Relaxed surfaces of LaNi4 (R-3m)

Miller indices refer to the conventional cell with roughly a = 4.9 Å, c = 73.1 Å. A slab's termination, or an adsorbate's site, needn't be the most stable one. Unless it was free, the lattice is the bulk crystal's, which may come from another functional.

A (10-17) slab (21 La and 84 Ni atoms, net moment 27.2 μB), relaxed in r2SCAN:
105
Lattice="4.9424 0 0 -2.4712 26.3312 0 0 0 27.1137" pbc="T T F"
Ni 1.232 8.323 7.958
Ni 3.711 8.323 7.958
Ni 0 6.272 8.146
Ni 0 17.712 8.107
La 2.471 2.122 8.171
La 2.471 16.144 8.522
Ni -1.229 22.074 8.48
Ni 1.229 22.074 8.48
Ni 2.471 24.168 8.451
Ni 0 20 8.618
Ni 0 0.159 8.917
Ni 2.471 6.533 8.872
La 0 10.5 8.968
Ni 1.212 4.578 9.306
Ni 3.73 4.578 9.306
Ni 0 2.513 9.424
La 0 24.629 9.523
Ni 0 13.839 9.585
Ni 2.471 20.399 9.559
Ni 2.471 9.172 9.802
Ni 0 16.218 9.949
La 2.471 12.696 10.015
Ni -1.238 18.421 9.953
Ni 1.238 18.421 9.953
Ni 2.471 22.8 10.403
La 0 7.216 10.566
Ni 2.471 3.047 10.706
Ni 1.248 0.955 10.802
Ni 3.694 0.955 10.802
Ni 2.471 25.187 10.911
Ni 2.471 5.5 11.194
La 0 21.082 11.158
Ni 2.471 16.803 11.264
Ni -1.245 14.746 11.428
Ni 1.245 14.746 11.428
Ni 1.217 9.989 11.709
Ni 3.725 9.989 11.709
Ni 2.471 7.919 11.878
Ni 2.471 19.241 11.884
La 0 3.62 12.042
Ni 0 25.747 12.205
Ni -1.228 23.67 12.351
Ni 1.228 23.67 12.351
Ni 2.471 21.581 12.512
La 0 17.523 12.572
Ni 2.471 1.793 12.791
Ni 0 8.424 13.143
Ni 1.241 6.3 13.22
Ni 3.702 6.3 13.22
La 2.471 12.105 13.191
Ni 2.471 4.198 13.292
Ni 2.471 15.564 13.385
La 0 0 13.557
Ni 0 10.767 13.728
Ni 0 22.133 13.822
La 0 14.226 13.923
Ni -1.231 20.031 13.893
Ni 1.231 20.031 13.893
Ni 2.471 17.907 13.97
Ni 0 24.538 14.323
La 2.471 8.808 14.541
Ni 0 4.75 14.602
Ni 1.243 2.661 14.763
Ni 3.699 2.661 14.763
Ni 2.471 0.584 14.908
La 2.471 22.711 15.072
Ni 0 7.09 15.229
Ni 0 18.412 15.236
Ni -1.254 16.342 15.404
Ni 1.254 16.342 15.404
Ni 1.226 11.585 15.685
Ni 3.716 11.585 15.685
Ni 0 9.529 15.85
Ni 0 20.831 15.919
La 2.471 5.249 15.955
Ni 0 1.145 16.203
Ni -1.223 25.376 16.312
Ni 1.223 25.376 16.312
Ni 0 23.284 16.408
La 2.471 19.115 16.548
Ni 0 3.531 16.71
La 0 13.635 17.099
Ni 1.233 7.91 17.16
Ni 3.709 7.91 17.16
Ni 2.471 10.113 17.164
Ni 0 17.159 17.312
Ni 2.471 12.493 17.528
La 2.471 1.703 17.591
Ni 0 5.932 17.555
Ni 2.471 23.818 17.69
Ni -1.259 21.753 17.808
Ni 1.259 21.753 17.808
La 2.471 15.831 18.146
Ni 0 19.798 18.242
Ni 2.471 26.172 18.197
Ni 2.471 6.332 18.496
Ni 1.242 4.258 18.634
Ni 3.7 4.258 18.634
La 0 10.187 18.592
Ni 0 2.163 18.663
La 0 24.209 18.943
Ni 2.471 8.619 19.007
Ni 2.471 20.059 18.968
Ni -1.24 18.009 19.156
Ni 1.24 18.009 19.156
